Relaxed crystal structures

CsC2AsH6Se2 (C2/c), relaxed in HSE06:
{"group": "C2/c", "cell": {"a": 10.113, "b": 10.245, "c": 9.923, "beta": 114.45}, "sites": [["Cs", "4e", 0, 0.1164, 0.25], ["C", "8f", 0.1259, 0.4336, 0.9015], ["As", "4e", 0, 0.6835, 0.25], ["H", "8f", 0.0595, 0.4944, 0.4257], ["H", "8f", 0.189, 0.3776, 1.0008], ["H", "8f", 0.1971, 0.4817, 0.8593], ["Se", "8f", 0.1386, 0.2008, 0.6604]]}

Sc2CSe (P63/mmc), relaxed in HSE06:
{"group": "P6_3/mmc", "cell": {"a": 3.499, "c": 12.275}, "sites": [["Sc", "4f", "1/3", "2/3", 0.5979], ["C", "2a", 0, 0, 0], ["Se", "2c", "1/3", "2/3", 0.25]]}

Sc2CSe (R-3m), relaxed in HSE06:
{"group": "R-3m", "cell": {"a": 3.497, "c": 18.382}, "sites": [["Sc", "6c", 0, 0, 0.2678], ["C", "3a", 0, 0, 0], ["Se", "3b", 0, 0, 0.5]]}

Zr3PtC (Cmcm), relaxed in HSE06:
{"group": "Cmcm", "cell": {"a": 3.348, "b": 11.688, "c": 8.965}, "sites": [["Zr", "4c", 0, 0.0586, 0.25], ["Zr", "8f", 0, 0.3726, 0.0595], ["Pt", "4c", 0, 0.7484, 0.25], ["C", "4a", 0, 0, 0]]}

Y6Pd2C (P21/c), relaxed in HSE06:
{"group": "P2_1/c", "cell": {"a": 6.654, "b": 7.052, "c": 11.618, "beta": 124.48}, "sites": [["Y", "4e", 0.1363, 0.0315, 0.2426], ["Y", "4e", 0.2363, 0.703, 0.056], ["Y", "4e", 0.3578, 0.1828, 0.0548], ["Pd", "4e", 0.2792, 0.0769, 0.7511], ["C", "2a", 0, 0, 0]]}

Y6Pd2C (C2/m), relaxed in HSE06:
{"group": "C2/m", "cell": {"a": 12.543, "b": 3.69, "c": 9.699, "beta": 86.2}, "sites": [["Y", "4i", 0.0717, 0, 0.2281], ["Y", "4i", 0.373, 0, 0.0796], ["Y", "4i", 0.3676, 0, 0.4512], ["Pd", "4i", 0.753, 0, 0.2807], ["C", "2a", 0, 0, 0]]}
